Relaxed structures from a DFT study of these cases:
- an inhibitor layer of trimethoxy(propyl)silane (bound by Si(nPr)(OMe)3 → SiC6H15O3* + ½ H2) on bare Pt(111)
- a full inhibitor layer of trimethoxy(propyl)silane (bound by Si(nPr)(OMe)3 → SiC6H15O3* + ½ H2) on bare Pt(111)

They can include metastable forms and reference structures, such as a clean host or a free molecule. Learned potentials proposed many of the starting structures, and made any amorphous part.

A slab (C12H30O6Pt100Si2), relaxed in r2SCAN+rVV10 with the first 50 atoms held:
150
Lattice="13.878 0 0 -6.939 12.0187 0 0 0 25" pbc="T T F"
Pt 0 1.602 6
Pt 2.776 1.602 6
Pt 5.551 1.602 6
Pt 8.327 1.602 6
Pt 11.102 1.602 6
Pt -1.388 4.006 6
Pt 1.388 4.006 6
Pt 4.163 4.006 6
Pt 6.939 4.006 6
Pt 9.715 4.006 6
Pt -2.776 6.41 6
Pt 0 6.41 6
Pt 2.776 6.41 6
Pt 5.551 6.41 6
Pt 8.327 6.41 6
Pt -4.163 8.814 6
Pt -1.388 8.814 6
Pt 1.388 8.814 6
Pt 4.163 8.814 6
Pt 6.939 8.814 6
Pt -5.551 11.217 6
Pt -2.776 11.217 6
Pt 0 11.217 6
Pt 2.776 11.217 6
Pt 5.551 11.217 6
Pt 1.388 0.801 8.266
Pt 4.163 0.801 8.266
Pt 6.939 0.801 8.266
Pt 9.715 0.801 8.266
Pt 12.49 0.801 8.266
Pt 0 3.205 8.266
Pt 2.776 3.205 8.266
Pt 5.551 3.205 8.266
Pt 8.327 3.205 8.266
Pt 11.102 3.205 8.266
Pt -1.388 5.609 8.266
Pt 1.388 5.609 8.266
Pt 4.163 5.609 8.266
Pt 6.939 5.609 8.266
Pt 9.715 5.609 8.266
Pt -2.776 8.012 8.266
Pt 0 8.012 8.266
Pt 2.776 8.012 8.266
Pt 5.551 8.012 8.266
Pt 8.327 8.012 8.266
Pt -4.163 10.416 8.266
Pt -1.388 10.416 8.266
Pt 1.388 10.416 8.266
Pt 4.163 10.416 8.266
Pt 6.939 10.416 8.266
Pt 2.775 0.017 10.537
Pt 5.559 0.004 10.521
Pt 11.109 0.003 10.51
Pt -1.379 2.408 10.492
Pt 1.41 2.387 10.538
Pt 6.931 2.394 10.514
Pt 9.726 2.416 10.492
Pt -2.771 4.83 10.54
Pt 0.005 4.808 10.506
Pt 2.786 4.804 10.506
Pt 5.544 4.803 10.51
Pt 8.334 4.808 10.497
Pt 1.372 7.206 10.51
Pt 4.171 7.222 10.498
Pt 6.958 7.21 10.496
Pt -5.538 9.614 10.496
Pt -2.767 9.614 10.511
Pt -0.009 9.601 10.508
Pt 2.785 9.614 10.499
Pt 5.56 9.615 10.507
Pt 1.405 12.012 10.499
Pt 6.937 12.014 10.506
Pt 4.158 2.391 10.566
Pt -4.139 7.203 10.552
Pt -1.402 7.2 10.569
Pt -0.018 1.594 12.774
Pt 5.572 1.596 12.823
Pt 8.363 1.594 12.764
Pt 11.106 1.594 12.789
Pt -1.394 3.985 12.773
Pt 1.383 4.015 12.764
Pt 4.17 4.034 12.808
Pt 6.961 4.021 12.769
Pt 9.716 3.988 12.782
Pt 0.017 6.405 12.814
Pt 2.805 6.428 12.765
Pt 5.562 6.432 12.78
Pt 8.311 6.411 12.785
Pt -4.187 8.83 12.782
Pt -1.373 8.838 12.813
Pt 1.427 8.834 12.774
Pt 4.176 8.822 12.801
Pt 6.933 8.817 12.791
Pt -5.562 11.208 12.784
Pt -2.784 11.215 12.775
Pt 0.035 11.223 12.776
Pt 2.796 11.215 12.803
Pt 5.552 11.211 12.797
Pt 2.759 1.6 12.98
Pt -2.805 6.403 12.995
H 0.507 1.682 15.015
C 2.658 1.533 15.066
C -2.826 6.242 15.08
H -4.314 8.648 15.116
O 5.541 1.617 15.188
H -2.615 5.173 15.225
H 8.896 6.158 15.179
O -0.001 6.391 15.237
O -1.301 8.748 15.206
H 2.709 0.458 15.293
H 7.298 2.72 15.355
O 4.117 3.964 15.399
H 1.299 3.181 15.456
H 1.973 5.919 15.486
H 1.629 7.666 15.501
H 7.448 0.966 15.576
C 1.343 2.096 15.613
H 5.975 4.87 15.649
H -0.544 10.601 15.635
Si 4.158 2.362 15.748
H 4.564 5.935 15.701
Si -1.376 7.186 15.714
H -2.315 10.473 15.688
C 6.827 1.836 15.795
C 9.726 6.579 15.771
C 1.275 6.684 15.83
C -1.38 9.968 15.943
C 4.945 4.96 16.009
C -4.421 8.053 16.039
H 8.436 8.207 16.395
H 9.702 6.034 16.726
H -3.733 8.461 16.784
H 6.716 1.969 16.873
H 1.193 6.659 16.919
H -1.333 9.761 17.013
C 1.069 1.755 17.077
H 4.91 4.863 17.096
H 1.095 0.673 17.232
H 0.074 2.104 17.36
O 4.285 2.303 17.386
O -1.331 7.302 17.35
H 5.196 0.444 17.659
H 1.797 2.219 17.744
H -0.766 5.325 17.736
H 3.472 0.518 18.08
C 4.413 1.076 18.09
C -1.344 6.144 18.177
H -2.368 5.801 18.341
H 4.676 1.303 19.123
H -0.902 6.407 19.138
